Relaxed surfaces of CuIn2AsTe2 (I-4m2)

Miller indices refer to the conventional cell with roughly a = 4.4 Å, c = 18.6 Å. A slab's termination, or an adsorbate's site, needn't be the most stable one. Unless it was free, the lattice is the bulk crystal's, which may come from another functional.

A (001) slab (4 As, 4 Cu, 8 In and 8 Te atoms), relaxed in r2SCAN:
24
Lattice="6.1911 0 0 0 6.1911 0 0 0 32.9457" pbc="T T F"
Cu 0 0 8.476
Te 4.486 1.705 8.519
Te 1.705 4.486 8.519
In 3.096 0 10.307
In 0 3.096 10.307
As 1.534 1.534 11.824
As 4.657 4.657 11.824
In 0 0 13.346
In 3.096 3.096 13.304
Te 4.634 1.557 15.101
Te 1.557 4.634 15.101
Cu 3.096 0 16.473
Cu 0 3.096 16.473
Te 1.539 1.539 17.844
Te 4.652 4.652 17.844
In 0 0 19.642
In 3.096 3.096 19.6
As 4.63 1.562 21.122
As 1.562 4.63 21.122
In 3.096 0 22.639
In 0 3.096 22.639
Te 1.391 1.391 24.426
Te 4.8 4.8 24.426
Cu 3.096 3.096 24.47

A (001) slab (2 As, 2 Cu, 4 In and 4 Te atoms), relaxed in r2SCAN with the first 6 atoms held:
12
Lattice="4.3778 0 0 0 4.3778 0 0 0 31.5747" pbc="T T F"
As 0 2.189 11.821
In 0 0 13.325
Te 2.189 0 15.102
Cu 2.189 2.189 16.473
Te 0 2.189 17.844
In 0 0 19.62
Cu 0 0 7.516
Te 2.189 0 8.427
In 2.189 2.189 10.361
As 2.189 0 21.085
In 2.189 2.189 22.64
Te 0 2.189 24.346

A (116) slab (5 As, 5 Cu, 10 In and 10 Te atoms), relaxed in r2SCAN:
30
Lattice="6.1911 0 0 0 13.1448 0 0 0 23.3567" pbc="T T F"
As 4.768 0.035 7.132
Te 4.702 4.571 7.05
Te 4.579 8.756 7.1
Cu 3.458 6.601 7.837
In 3.549 2.237 7.853
In 3.357 11.144 7.882
Cu 5.935 4.384 9.298
Te 1.406 6.413 9.29
In 6.088 13.13 9.444
In 6.084 8.773 9.487
Te 1.396 2.377 9.621
As 1.418 10.958 9.605
Te 4.551 4.269 11.516
In 2.996 6.622 11.602
Cu 2.971 2.21 11.678
As 4.554 8.782 11.678
Te 4.551 0.15 11.841
In 2.996 10.942 11.755
Te 1.396 2.042 13.735
As 1.418 6.607 13.752
In 6.088 4.435 13.913
In 6.084 8.792 13.869
Cu 5.935 0.036 14.059
Te 1.406 11.151 14.067
In 3.549 2.183 15.504
In 3.357 6.42 15.475
Cu 3.458 10.963 15.52
As 4.768 4.384 16.225
Te 4.579 8.809 16.257
Te 4.702 12.993 16.306
